Relaxed structures: I-4 Hg2GeSe4(001) on F-43m GaAs(100)

2 cells of Hg2GeSe4(001) on 4 of GaAs(100), with [100] along [001]; the film is strained by −1.4% and −1.4% in the plane and +2.0% along its normal. The learned potential PET-MAD placed the film on the substrate, for up to three pairs of terminations. DFT then relaxed up to 6 Å on each side of the interface, with the rest of the substrate held and the rest of the film rigid, and the same atoms of each slab alone.

The interface (32 As, 32 Ga, 8 Ge, 16 Hg and 32 Se atoms), relaxed in r2SCAN+rVV10:
120
Lattice="3.9949 3.9949 0 -7.9899 7.9899 0 0 0 57.6" pbc="T T F"
Ga 0.001 -0.001 7.129
Ga -3.994 3.994 7.129
As -0.006 2.286 7.224
As -0.003 5.702 7.224
As -4.001 6.281 7.224
As -3.998 9.697 7.224
Ga 1.994 1.995 8.731
Ga -2.001 5.99 8.731
Ga 1.993 5.991 8.73
Ga -2.002 9.986 8.73
As -2 3.992 10.179
As 1.999 3.991 10.178
As -5.995 7.987 10.179
As -1.996 7.986 10.178
Ga 0 0 11.587
Ga -3.995 3.995 11.587
Ga 0 3.995 11.587
Ga -3.995 7.99 11.587
As 0 1.997 12.999
As -3.995 5.992 12.999
As 0 5.992 12.999
As -3.995 9.987 12.999
Ga -1.998 1.998 14.411
Ga 1.997 1.998 14.411
Ga -5.992 5.992 14.411
Ga -1.998 5.992 14.411
As -1.998 3.995 15.824
As 1.997 3.995 15.824
As -5.992 7.99 15.824
As -1.998 7.99 15.824
Ga 0 0 17.236
Ga -3.995 3.995 17.236
Ga 0 3.995 17.236
Ga -3.995 7.99 17.236
As 0 1.997 18.649
As -3.995 5.992 18.649
As 0 5.992 18.649
As -3.995 9.987 18.649
Ga -1.998 1.998 20.061
Ga 1.998 1.997 20.061
Ga -5.992 5.992 20.061
Ga -1.998 5.992 20.061
As -1.998 3.995 21.473
As 1.997 3.995 21.473
As -5.992 7.99 21.473
As -1.998 7.99 21.473
Ga 0 0.002 22.873
Ga -3.995 3.997 22.888
Ga 0 4.011 22.896
Ga -3.996 7.977 22.896
As -0.02 1.989 24.289
As -3.953 5.981 24.311
As -0.046 6.008 24.311
As -3.978 9.999 24.289
Ga 1.995 2.001 25.661
Ga -2.027 2.136 25.687
Ga -1.972 9.855 25.687
Ga -2 5.996 25.843
As 1.832 4.053 27.007
As -5.833 7.939 27.007
As -2.32 3.969 27.27
As -1.681 8.024 27.27
Hg -0.003 0.002 28.271
Ga -0.179 4.096 28.292
Ga -3.822 7.899 28.291
Se -3.863 5.829 29.762
Se -0.14 6.167 29.762
Se 0.063 2.19 30.018
Se -4.065 9.804 30.021
Ge -2.001 5.999 31.267
Ge 1.994 2.004 31.406
Hg 1.776 5.923 31.52
Hg -5.777 6.077 31.523
Se 2.293 3.791 32.947
Se -2.284 4.242 32.866
Se -1.72 7.755 32.867
Se -6.297 8.208 32.948
Hg -0.048 4 34.269
Hg -3.957 7.99 34.269
Se -0.199 1.711 35.616
Se -4.194 5.706 35.616
Se 0.194 6.292 35.606
Se -3.801 10.287 35.606
Ge -2.004 2.003 37.132
Hg 2.002 2.001 37.119
Ge -5.999 5.998 37.132
Hg -1.993 5.996 37.119
Se -1.731 3.815 38.641
Se 1.718 4.184 38.64
Se -5.726 7.81 38.641
Se -2.277 8.179 38.64
Hg 3.987 3.998 40.037
Hg -0.008 7.993 40.037
Se 0.194 2.297 41.387
Se -0.199 5.706 41.397
Se -3.801 6.292 41.387
Se -4.194 9.701 41.397
Hg -1.993 2.001 42.9
Ge 1.991 2.003 42.912
Hg -5.988 5.996 42.9
Ge -2.004 5.998 42.912
Se 2.264 3.815 44.422
Se -2.277 4.184 44.42
Se -1.731 7.81 44.422
Se -6.271 8.179 44.42
Hg -0.008 3.998 45.818
Hg -4.003 7.993 45.818
Se -0.105 1.721 47.158
Se -4.305 5.699 47.169
Se 0.296 6.302 47.157
Se -3.906 10.275 47.164
Hg -2 5.991 48.395
Ge 2.112 5.869 48.692
Ge -2.132 10.117 48.7
Hg 1.991 1.997 48.915
Se -1.548 3.841 50.149
Se -2.463 8.148 50.153
Se 1.873 4.228 50.279
Se -5.905 7.763 50.289
Hg -0.008 7.984 50.418

The strained slab of I-4 Hg2GeSe4(001) alone (8 Ge, 16 Hg and 32 Se atoms), relaxed in r2SCAN+rVV10:
56
Lattice="3.9949 3.9949 0 -7.9899 7.9899 0 0 0 34.56" pbc="T T F"
Hg -0.005 0.011 6.895
Se -0.228 5.872 6.987
Se -3.785 6.13 6.992
Se 0.168 2.466 7.156
Se -4.171 9.539 7.153
Ge -2.005 6.003 8.486
Ge 1.994 2.004 8.682
Hg -5.663 5.884 8.699
Hg 1.649 6.115 8.697
Se 2.298 3.857 10.118
Se -6.31 8.143 10.118
Se -2.256 4.276 10.154
Se -1.751 7.724 10.157
Hg 0.001 3.988 11.513
Hg -4.013 7.995 11.511
Se -0.205 1.71 12.863
Se -4.199 5.705 12.863
Se 0.188 6.291 12.854
Se -3.807 10.286 12.854
Hg 1.997 2 14.366
Hg -1.998 5.995 14.366
Ge 1.986 5.997 14.379
Ge -2.009 9.992 14.379
Se -1.737 3.814 15.888
Se 1.713 4.183 15.887
Se -5.732 7.809 15.888
Se -2.282 8.178 15.887
Hg 3.982 3.997 17.284
Hg -0.013 7.992 17.284
Se 0.188 2.296 18.634
Se -0.205 5.705 18.644
Se -3.807 6.291 18.634
Se -4.199 9.7 18.644
Hg -1.998 2 20.147
Hg -5.993 5.995 20.147
Ge 1.986 2.002 20.16
Ge -2.009 5.997 20.16
Se 2.258 3.814 21.669
Se -2.282 4.183 21.667
Se -1.737 7.809 21.669
Se -6.277 8.178 21.667
Hg -0.013 3.997 23.065
Hg -4.008 7.992 23.065
Se -0.111 1.72 24.405
Se -4.311 5.698 24.416
Se 0.29 6.301 24.404
Se -3.912 10.274 24.411
Hg -2.005 5.99 25.642
Ge 2.107 5.868 25.939
Ge -2.138 10.116 25.947
Hg 1.986 1.996 26.162
Se -1.554 3.84 27.396
Se -2.468 8.148 27.4
Se 1.868 4.228 27.526
Se -5.91 7.762 27.537
Hg -0.013 7.983 27.665

The interface (32 As, 32 Ga, 8 Ge, 16 Hg and 32 Se atoms), relaxed in r2SCAN+rVV10:
120
Lattice="3.9949 3.9949 0 -7.9899 7.9899 0 0 0 60.48" pbc="T T F"
As 0.002 5.972 7.622
As -3.993 9.967 7.622
Ga -1.498 5.989 9.407
Ga 1.494 5.989 9.414
Ga -5.493 9.984 9.407
Ga -2.501 9.984 9.414
As -1.999 3.994 10.734
As 1.998 3.991 10.735
As -5.993 7.989 10.734
As -1.997 7.986 10.735
Ga 0 0.022 12.167
Ga -3.995 4.017 12.167
Ga -0.001 3.974 12.166
Ga -3.996 7.969 12.166
As 0 1.997 13.582
As -3.995 5.992 13.582
As 0 5.992 13.582
As -3.995 9.987 13.582
Ga -1.998 1.998 14.994
Ga 1.997 1.998 14.994
Ga -5.992 5.992 14.994
Ga -1.998 5.992 14.994
As -1.998 3.995 16.406
As 1.997 3.995 16.406
As -5.992 7.99 16.406
As -1.998 7.99 16.406
Ga 0 0 17.819
Ga -3.995 3.995 17.819
Ga 0 3.995 17.819
Ga -3.995 7.99 17.819
As 0 1.997 19.231
As -3.995 5.992 19.231
As 0 5.992 19.231
As -3.995 9.987 19.231
Ga -1.998 1.998 20.644
Ga 1.998 1.997 20.644
Ga -5.992 5.992 20.644
Ga -1.998 5.992 20.644
As -1.998 3.995 22.056
As 1.997 3.995 22.056
As -5.992 7.99 22.056
As -1.998 7.99 22.056
Ga 0 0 23.468
Ga -3.995 3.995 23.468
Ga 0 3.995 23.468
Ga -3.995 7.99 23.468
As 0.018 1.999 24.911
As -3.987 5.976 24.893
As 0.035 5.989 24.853
As -4.011 9.986 24.856
Ga -1.944 5.978 26.258
Ga 2 5.968 26.304
Ga -5.961 9.993 26.335
Ga -2.025 9.952 26.269
As -2.035 4.001 27.728
As -5.991 7.937 27.663
As -2.081 7.924 27.699
As 1.984 4.028 27.794
Ga -4.09 4.198 29.029
Ga 0.06 0.072 29.146
Ga -0.08 3.732 29.15
Ga -4.068 7.695 29.157
Hg -3.911 9.899 30.435
As 0.723 1.963 30.546
As -3.437 5.828 30.637
Se -0.47 5.076 31.991
Se -0.966 1.504 32.225
Se -5.229 5.628 32.287
Se -5.188 9.227 32.784
Hg -0.624 7.209 33.469
Ge -0.596 3.429 33.657
Ge -4.665 7.328 33.984
Hg -4.457 11.454 34.039
Se -2.476 3.16 35.091
Se -2.688 7.451 35.229
Se 1.109 3.686 35.325
Se -6.39 6.981 35.581
Hg 1.36 1.44 36.675
Hg -2.62 5.236 36.749
Se -0.918 1.102 38.063
Se -4.913 5.097 38.063
Se -0.332 5.489 38.053
Se -4.327 9.484 38.053
Hg -0.628 3.303 39.566
Hg -4.623 7.298 39.566
Ge -0.626 7.287 39.578
Ge -4.621 11.282 39.578
Se 1.555 3.019 41.086
Se -2.809 3.564 41.087
Se -2.44 7.014 41.086
Se -6.804 7.559 41.087
Hg 1.369 5.288 42.484
Hg -2.626 9.283 42.484
Se -0.332 1.494 43.834
Se -0.918 5.097 43.844
Se -4.327 5.489 43.834
Se -4.913 9.091 43.844
Hg -0.628 7.298 45.346
Hg -4.623 11.293 45.346
Ge -0.626 3.292 45.359
Ge -4.621 7.287 45.359
Se -2.44 3.019 46.867
Se 1.186 3.564 46.868
Se -6.435 7.014 46.867
Se -2.809 7.559 46.868
Hg -2.626 5.288 48.264
Hg -6.621 9.283 48.264
Se -0.925 0.99 49.615
Se -4.903 5.191 49.605
Se -0.322 5.591 49.603
Se -4.339 9.379 49.61
Hg -0.633 3.296 50.842
Ge -0.755 7.408 51.138
Ge -4.497 11.153 51.146
Hg -4.627 7.287 51.361
Se 1.524 2.833 52.599
Se -2.783 3.747 52.596
Se -2.395 7.169 52.726
Se -6.851 7.381 52.736
Hg 1.36 5.288 52.865
